Relaxed structures from a DFT study of Ge on P's site at the perfect screw dislocation in GaP (F-43m)

They can include metastable forms and reference structures, such as a clean host or a free molecule. Learned potentials proposed many of the starting structures, and made any amorphous part.

The defect in the dipole's cell (Ga288GeP287, charge -1), relaxed in r2SCAN:
576
Lattice="20.4179 -18.8984 1.9269 19.8643 18.8984 -1.9277 0 0 15.4207" pbc="T T T"
Ga 28.944 9.831 -0.939
P 13.311 8.982 -0.711
P 26.704 9.094 -0.729
Ga 13.307 6.624 -0.642
Ga 15.535 9.786 -0.569
Ga 24.451 13.035 -0.574
P 17.796 5.888 -0.479
P 24.486 5.94 -0.539
Ga 20.021 6.694 -0.464
P 20.009 9.057 -0.506
Ga 22.236 9.862 -0.546
P 15.533 12.147 -0.536
P 22.224 12.227 -0.488
Ga 17.753 12.957 -0.453
Ga 17.824 3.529 -0.338
P 17.732 15.316 -0.312
Ga 19.943 16.137 -0.285
Ga 39.155 0.387 0.022
P 19.873 18.492 -0.031
Ga 5.564 0.46 0.097
Ga 28.853 0.495 0.229
P 24.692 -3.529 0.378
Ga 13.575 -2.843 0.369
P 5.476 2.807 0.37
Ga 34.6 3.463 0.412
Ga 26.913 -2.708 0.469
P 32.394 2.643 0.549
Ga 7.7 3.557 0.609
Ga 11.348 -6.055 0.742
P 11.393 -3.735 0.662
P 7.701 5.927 0.712
P 29.222 -6.677 0.817
Ga 30.076 6.675 0.856
P 30.083 9.046 0.941
Ga 9.933 6.672 1.031
P 9.939 9.038 0.953
P 9.088 -6.702 1.071
Ga 31.442 -5.906 1.161
Ga 27.84 3.681 1.229
P 27.817 6.021 1.189
Ga 12.18 9.782 1.17
Ga 25.592 9.882 1.238
P 31.422 -3.517 1.255
P 12.237 2.679 1.296
P 14.439 5.856 1.329
P 25.589 12.251 1.307
Ga 16.665 6.656 1.426
Ga 23.371 6.723 1.395
P 16.658 9.018 1.375
P 23.361 9.088 1.367
Ga 18.883 9.823 1.422
Ga 14.406 12.933 1.377
P 4.554 -3.498 1.518
Ga 33.665 -2.805 1.526
Ga 6.767 -2.663 1.45
P 10.302 -0.552 1.503
P 25.625 2.806 1.536
Ga 14.453 3.494 1.472
P 21.143 5.918 1.471
P 18.871 12.184 1.47
Ga 21.092 12.994 1.464
P 18.946 2.741 1.625
Ga 21.163 3.555 1.609
P 21.06 15.353 1.615
P 33.524 -0.456 1.827
Ga 12.44 0.354 1.846
Ga 25.593 0.436 1.837
P 23.409 -0.378 1.918
Ga 2.199 0.423 1.925
Ga 19.029 0.388 1.902
Ga 35.768 0.359 1.928
P 16.822 -0.434 1.951
P 6.686 -0.324 2.004
P 19.229 -16.155 2.198
Ga 21.441 -15.336 2.215
P 21.334 -3.547 2.204
Ga 16.885 -2.791 2.191
Ga 23.549 -2.724 2.242
P 21.416 -12.977 2.35
P 14.672 -3.604 2.316
P 35.746 2.706 2.292
Ga 4.362 3.587 2.309
Ga 16.934 -12.251 2.393
Ga 23.638 -12.172 2.424
P 16.932 -9.886 2.445
Ga 19.154 -9.078 2.398
P 19.145 -6.716 2.35
Ga 14.681 -5.964 2.444
Ga 21.366 -5.905 2.356
P 14.713 -13.06 2.484
P 23.636 -9.809 2.453
P 25.864 -6.641 2.512
P 28.124 -3.484 2.529
Ga 10.196 -2.802 2.499
Ga 25.861 -9 2.583
P 8.825 2.886 2.622
Ga 31.203 3.479 2.6
Ga 12.455 -9.109 2.651
P 12.46 -6.752 2.668
Ga 28.104 -5.856 2.689
P 31.217 5.856 2.716
Ga 28.887 0.545 2.833
Ga 8.744 0.565 2.895
Ga 28.949 9.851 2.916
P 11.079 5.871 3.024
P 32.602 -6.761 3.082
Ga 7.964 -5.864 3.058
P 28.952 2.873 3.126
Ga 11.077 3.499 3.122
Ga 26.709 6.754 3.148
P 13.3 9.016 3.147
P 26.706 9.115 3.148
P 7.986 -3.485 3.219
Ga 30.334 -2.789 3.247
Ga 13.308 6.65 3.215
P 24.484 5.95 3.32
P 20.007 9.05 3.348
Ga 15.531 9.799 3.285
Ga 22.233 9.857 3.309
P 15.523 12.16 3.319
Ga 24.449 13.027 3.274
P 34.814 -3.607 3.432
Ga 24.497 3.584 3.437
P 17.789 5.877 3.375
Ga 20.015 6.688 3.389
P 22.224 12.219 3.365
Ga 17.746 12.965 3.404
Ga 3.408 -2.723 3.503
P 15.587 2.701 3.457
Ga 17.81 3.515 3.518
P 17.718 15.325 3.546
Ga 37.026 -2.792 3.555
P 22.279 2.778 3.559
Ga 19.931 16.143 3.575
P 3.267 -0.377 3.833
P 36.966 -0.435 3.793
P 26.826 -0.324 3.757
Ga 15.63 0.355 3.82
Ga 22.341 0.422 3.823
Ga 39.17 0.387 3.845
P 19.849 18.498 3.837
P 13.382 -0.459 3.92
P 20.147 -0.406 3.851
Ga 5.447 0.428 3.918
Ga 32.574 0.352 3.9
P 22.567 -16.122 4.12
P 18.007 -3.582 4.131
Ga 20.219 -2.761 4.105
Ga 18.097 -15.381 4.16
P 24.693 -3.5 4.23
Ga 13.524 -2.809 4.223
P 5.489 2.799 4.226
P 18.068 -13.018 4.3
Ga 20.289 -12.206 4.286
P 20.282 -9.844 4.327
P 22.499 -6.673 4.307
Ga 18.028 -5.941 4.272
Ga 26.906 -2.656 4.297
P 30.436 -0.552 4.252
Ga 34.592 3.49 4.272
P 24.76 -12.953 4.357
Ga 15.81 -9.113 4.388
Ga 22.507 -9.035 4.365
P 15.809 -6.751 4.356
Ga 24.725 -5.861 4.396
P 32.376 2.68 4.435
Ga 13.584 -12.278 4.454
Ga 26.984 -12.165 4.529
P 13.589 -9.916 4.529
P 26.985 -9.808 4.534
P 11.277 -3.508 4.498
Ga 7.691 3.674 4.505
Ga 11.298 -5.905 4.591
P 7.685 6.004 4.581
P 29.23 -6.699 4.675
Ga 30.07 6.66 4.706
Ga 29.221 -9.058 4.755
P 9.942 9.049 4.811
P 30.077 9.032 4.788
P 9.08 -6.675 4.933
Ga 9.938 6.686 4.885
Ga 31.491 -6.05 5.005
P 27.838 5.919 5.03
P 31.535 -3.734 5.083
Ga 27.851 3.538 5.126
Ga 12.179 9.791 5.057
Ga 25.576 9.898 5.096
P 12.223 2.631 5.18
P 14.432 5.838 5.179
P 16.656 9.014 5.225
P 23.353 9.087 5.224
P 25.572 12.255 5.17
Ga 14.405 12.93 5.247
Ga 6.786 -2.699 5.278
Ga 14.444 3.469 5.334
P 21.136 5.92 5.327
Ga 16.659 6.649 5.279
Ga 23.361 6.722 5.251
Ga 18.882 9.823 5.274
P 18.875 12.186 5.319
Ga 21.098 12.998 5.315
P 4.561 -3.512 5.366
Ga 33.716 -2.841 5.378
P 25.614 2.807 5.378
Ga 8.716 0.522 5.513
P 18.941 2.741 5.477
Ga 21.157 3.559 5.461
P 21.071 15.359 5.463
P 33.781 -0.486 5.698
P 16.817 -0.442 5.747
Ga 19.014 0.385 5.726
Ga 25.707 0.461 5.657
P 6.578 -0.373 5.792
P 23.486 -0.364 5.77
Ga 2.191 0.422 5.81
Ga 35.931 0.362 5.784
Ga 12.351 0.318 5.915
Ga 16.876 -2.796 6.031
P 19.234 -16.158 6.051
Ga 21.444 -15.341 6.067
P 14.664 -3.614 6.139
P 21.346 -3.538 6.067
Ga 23.562 -2.712 6.105
P 35.76 2.704 6.133
Ga 4.362 3.587 6.149
P 21.419 -12.981 6.203
P 19.15 -6.71 6.21
Ga 21.373 -5.898 6.214
Ga 16.938 -12.243 6.25
Ga 23.64 -12.173 6.279
P 16.934 -9.879 6.305
P 23.633 -9.813 6.307
Ga 19.157 -9.072 6.255
Ga 14.677 -5.975 6.284
P 14.715 -13.044 6.351
Ga 25.861 -9.02 6.433
P 25.855 -6.659 6.361
P 28.09 -3.512 6.354
P 8.821 2.762 6.412
Ga 12.449 -9.12 6.471
P 12.45 -6.757 6.462
Ga 28.086 -5.872 6.532
Ga 31.181 3.493 6.493
Ga 10.195 -2.894 6.567
P 30.438 -0.574 6.56
P 31.204 5.865 6.579
Ga 28.944 9.831 6.769
Ga 7.943 -5.875 6.927
Ga 30.341 -2.895 6.894
P 10.289 -0.57 6.909
P 11.066 5.865 6.875
P 32.596 -6.75 6.996
P 28.964 2.753 7.034
Ga 11.038 3.499 6.951
Ga 26.705 6.741 6.966
P 13.312 8.98 6.997
P 26.702 9.098 6.98
P 7.947 -3.511 7.106
Ga 13.307 6.623 7.067
Ga 15.536 9.786 7.141
Ga 24.448 13.04 7.137
P 17.794 5.888 7.231
P 24.482 5.943 7.17
Ga 20.017 6.696 7.246
P 20.006 9.058 7.204
Ga 22.233 9.865 7.165
P 15.534 12.147 7.174
P 22.223 12.229 7.223
P 34.809 -3.611 7.319
P 15.608 2.707 7.317
Ga 24.499 3.58 7.308
Ga 17.754 12.957 7.257
Ga 37.019 -2.794 7.426
Ga 3.421 -2.714 7.351
P 22.276 2.777 7.406
Ga 17.817 3.53 7.37
P 17.733 15.316 7.398
Ga 19.943 16.137 7.425
Ga 32.496 0.316 7.545
P 3.348 -0.365 7.692
P 20.121 -0.402 7.694
P 26.724 -0.369 7.674
P 36.963 -0.441 7.709
Ga 15.789 0.365 7.671
Ga 22.331 0.421 7.651
Ga 39.157 0.387 7.731
P 19.873 18.492 7.679
P 13.638 -0.487 7.757
Ga 5.565 0.46 7.807
P 22.565 -16.119 7.979
Ga 18.103 -15.371 8.01
P 17.992 -3.575 7.984
Ga 20.207 -2.756 7.956
Ga 28.869 0.518 7.957
Ga 20.294 -12.205 8.138
Ga 18.019 -5.936 8.127
P 24.705 -3.512 8.09
Ga 13.574 -2.844 8.079
P 5.477 2.807 8.08
Ga 34.588 3.467 8.112
P 18.074 -13.013 8.153
P 24.763 -12.95 8.215
P 20.285 -9.844 8.181
Ga 15.801 -9.106 8.245
Ga 22.509 -9.036 8.22
P 15.796 -6.742 8.212
P 22.501 -6.677 8.164
Ga 26.931 -2.693 8.181
Ga 13.573 -12.26 8.316
Ga 24.728 -5.87 8.251
P 32.37 2.63 8.265
Ga 7.701 3.556 8.319
Ga 26.982 -12.145 8.413
P 13.57 -9.888 8.385
P 26.987 -9.789 8.402
P 11.392 -3.736 8.372
P 7.702 5.927 8.423
P 29.223 -6.675 8.527
Ga 11.347 -6.056 8.452
Ga 29.228 -9.043 8.614
Ga 30.078 6.677 8.575
Ga 9.933 6.671 8.741
P 9.94 9.037 8.663
P 30.081 9.045 8.651
P 9.087 -6.703 8.781
Ga 31.443 -5.903 8.87
Ga 27.838 3.669 8.931
P 27.823 6.003 8.873
Ga 12.181 9.779 8.878
Ga 25.589 9.886 8.946
P 31.422 -3.511 8.965
P 12.236 2.679 9.007
P 14.438 5.856 9.039
P 25.588 12.254 9.017
Ga 16.664 6.656 9.137
Ga 23.366 6.726 9.105
P 16.657 9.018 9.086
P 23.358 9.09 9.076
Ga 18.882 9.824 9.133
Ga 14.406 12.933 9.087
P 4.553 -3.494 9.23
Ga 33.668 -2.806 9.236
Ga 6.767 -2.662 9.161
P 10.301 -0.553 9.213
P 25.625 2.802 9.232
Ga 14.451 3.494 9.183
P 21.139 5.919 9.18
P 18.87 12.185 9.181
Ga 21.091 12.995 9.175
P 18.937 2.741 9.331
Ga 21.151 3.557 9.313
P 21.059 15.353 9.326
P 33.529 -0.458 9.54
Ga 25.594 0.432 9.549
P 23.41 -0.377 9.628
Ga 2.199 0.423 9.635
Ga 12.44 0.353 9.557
Ga 19.026 0.388 9.612
Ga 35.773 0.359 9.636
P 16.82 -0.435 9.662
P 6.686 -0.323 9.715
P 19.232 -16.156 9.905
Ga 21.444 -15.335 9.923
P 21.336 -3.546 9.915
Ga 16.884 -2.792 9.901
P 14.671 -3.606 10.026
Ga 23.552 -2.723 9.955
P 35.744 2.707 9.987
Ga 4.362 3.587 10.019
P 21.417 -12.976 10.059
Ga 16.933 -12.252 10.103
Ga 23.639 -12.17 10.133
Ga 19.154 -9.078 10.107
P 19.146 -6.716 10.06
Ga 21.368 -5.904 10.066
P 14.708 -13.06 10.196
P 16.93 -9.887 10.155
P 23.637 -9.807 10.163
P 25.867 -6.637 10.223
Ga 14.68 -5.966 10.154
P 28.131 -3.48 10.242
Ga 10.195 -2.802 10.209
Ga 25.862 -8.998 10.293
P 8.825 2.886 10.334
Ga 31.217 3.489 10.33
Ga 12.455 -9.113 10.362
P 12.459 -6.755 10.377
Ga 28.107 -5.854 10.399
P 31.22 5.863 10.433
Ga 8.744 0.565 10.606
Ga 28.891 0.573 10.574
Ga 28.949 9.85 10.63
P 11.079 5.871 10.735
P 32.605 -6.766 10.787
Ga 7.963 -5.864 10.769
P 28.962 2.895 10.804
Ga 11.077 3.499 10.833
P 26.707 9.107 10.845
P 7.986 -3.485 10.929
Ga 13.308 6.649 10.926
Ga 26.711 6.744 10.854
P 13.3 9.015 10.858
Ga 30.343 -2.79 10.964
P 24.482 5.949 11.025
Ga 15.53 9.798 10.997
Ga 22.233 9.856 11.021
P 15.522 12.16 11.03
Ga 24.449 13.026 10.986
P 34.815 -3.607 11.142
Ga 24.48 3.585 11.143
P 17.789 5.877 11.086
Ga 20.015 6.687 11.101
P 20.006 9.05 11.058
P 22.223 12.219 11.076
Ga 17.745 12.965 11.115
Ga 3.406 -2.722 11.215
P 15.586 2.701 11.168
Ga 17.81 3.515 11.228
Ga 37.027 -2.791 11.265
P 22.266 2.776 11.254
P 17.717 15.326 11.258
Ga 19.93 16.144 11.286
P 3.265 -0.376 11.545
P 36.966 -0.435 11.504
P 26.831 -0.318 11.466
Ga 15.629 0.355 11.531
Ga 22.341 0.423 11.536
P 19.847 18.499 11.548
P 13.382 -0.459 11.63
P 20.147 -0.407 11.56
Ga 5.446 0.428 11.628
Ga 32.586 0.362 11.615
Ga 39.169 0.388 11.555
P 22.567 -16.122 11.829
P 18.007 -3.582 11.841
Ga 20.219 -2.761 11.815
Ga 18.096 -15.38 11.86
P 24.698 -3.497 11.942
Ga 13.523 -2.81 11.933
P 5.487 2.799 11.937
P 18.068 -13.018 12.008
Ga 20.289 -12.206 11.995
P 20.283 -9.843 12.036
P 22.501 -6.672 12.017
Ga 18.028 -5.941 11.982
Ga 26.913 -2.656 12.013
P 30.449 -0.552 11.97
Ga 34.609 3.494 11.972
P 24.76 -12.953 12.067
Ga 15.81 -9.111 12.1
Ga 22.508 -9.034 12.074
P 15.809 -6.75 12.066
Ga 24.727 -5.859 12.107
P 32.41 2.685 12.141
Ga 13.587 -12.273 12.171
Ga 26.984 -12.166 12.239
P 13.589 -9.913 12.241
P 26.984 -9.809 12.244
P 11.277 -3.509 12.208
Ga 7.69 3.673 12.216
Ga 11.298 -5.906 12.301
P 7.684 6.004 12.292
P 29.23 -6.702 12.385
Ga 30.07 6.658 12.434
Ga 29.221 -9.06 12.465
P 9.941 9.048 12.522
P 30.078 9.033 12.5
P 9.08 -6.676 12.643
Ga 9.937 6.685 12.596
Ga 31.495 -6.062 12.71
P 27.832 5.924 12.729
P 31.543 -3.75 12.787
Ga 27.826 3.543 12.826
Ga 12.179 9.79 12.768
Ga 25.581 9.887 12.804
P 12.224 2.631 12.892
P 14.433 5.839 12.891
P 16.656 9.014 12.936
P 23.356 9.083 12.933
P 25.574 12.247 12.877
Ga 6.786 -2.7 12.989
Ga 14.445 3.469 13.046
P 21.138 5.918 13.036
Ga 16.66 6.649 12.99
Ga 23.365 6.718 12.964
Ga 18.883 9.822 12.985
P 18.874 12.185 13.03
Ga 14.404 12.93 12.958
Ga 21.098 12.997 13.026
P 4.561 -3.512 13.077
Ga 33.717 -2.84 13.089
P 25.583 2.812 13.07
Ga 8.716 0.522 13.224
P 18.944 2.741 13.186
Ga 21.161 3.558 13.171
P 21.07 15.359 13.173
P 33.781 -0.487 13.415
Ga 19.015 0.386 13.436
Ga 25.712 0.47 13.377
P 6.578 -0.373 13.502
P 16.818 -0.441 13.457
P 23.49 -0.365 13.479
Ga 2.19 0.423 13.522
Ga 35.93 0.364 13.495
Ga 12.351 0.318 13.626
Ga 16.876 -2.795 13.741
P 19.23 -16.157 13.756
Ga 21.441 -15.342 13.775
P 14.665 -3.612 13.849
P 21.345 -3.539 13.776
Ga 23.56 -2.712 13.816
P 35.763 2.706 13.842
P 21.418 -12.982 13.913
P 19.151 -6.71 13.92
Ga 21.373 -5.899 13.924
Ga 4.358 3.587 13.86
Ga 16.94 -12.24 13.961
Ga 23.639 -12.174 13.989
P 16.936 -9.876 14.015
P 23.632 -9.815 14.017
Ga 19.159 -9.071 13.965
Ga 14.678 -5.972 13.994
P 14.721 -13.039 14.064
Ga 25.86 -9.023 14.143
P 25.853 -6.663 14.072
P 28.092 -3.517 14.067
P 8.82 2.762 14.123
Ga 12.45 -9.117 14.185
P 12.451 -6.754 14.172
Ga 28.085 -5.875 14.241
Ga 31.193 3.497 14.186
Ga 10.195 -2.895 14.277
P 30.441 -0.61 14.274
P 31.23 5.877 14.291
Ga 7.944 -5.877 14.637
Ga 30.354 -2.918 14.597
P 10.289 -0.57 14.619
P 11.066 5.865 14.585
P 32.595 -6.753 14.706
Ge 28.971 2.73 14.734
Ga 11.039 3.499 14.662
Ga 26.714 6.733 14.684
P 7.947 -3.512 14.816
P 34.808 -3.611 15.03
P 15.612 2.708 15.029
Ga 24.504 3.575 15.022
Ga 37.017 -2.792 15.137
Ga 3.421 -2.715 15.062
P 22.278 2.777 15.118
Ga 32.486 0.329 15.253
P 3.348 -0.365 15.403
P 20.123 -0.401 15.404
P 26.711 -0.399 15.393
P 36.96 -0.44 15.421
Ga 15.79 0.365 15.381
Ga 22.334 0.421 15.361
P 13.639 -0.486 15.467
P 22.56 -16.119 15.689
Ga 18.104 -15.372 15.72
P 17.993 -3.572 15.694
Ga 20.208 -2.755 15.666
Ga 20.292 -12.206 15.849
Ga 18.022 -5.932 15.837
P 18.074 -13.014 15.864
P 24.761 -12.951 15.925
P 20.283 -9.847 15.892
Ga 22.506 -9.042 15.931
P 15.8 -6.734 15.923
P 22.495 -6.684 15.874
Ga 13.579 -12.24 16.029
Ga 15.807 -9.096 15.956
Ga 24.72 -5.881 15.961
Ga 26.981 -12.146 16.123
P 13.581 -9.872 16.096
P 26.985 -9.791 16.113
Ga 29.227 -9.044 16.325
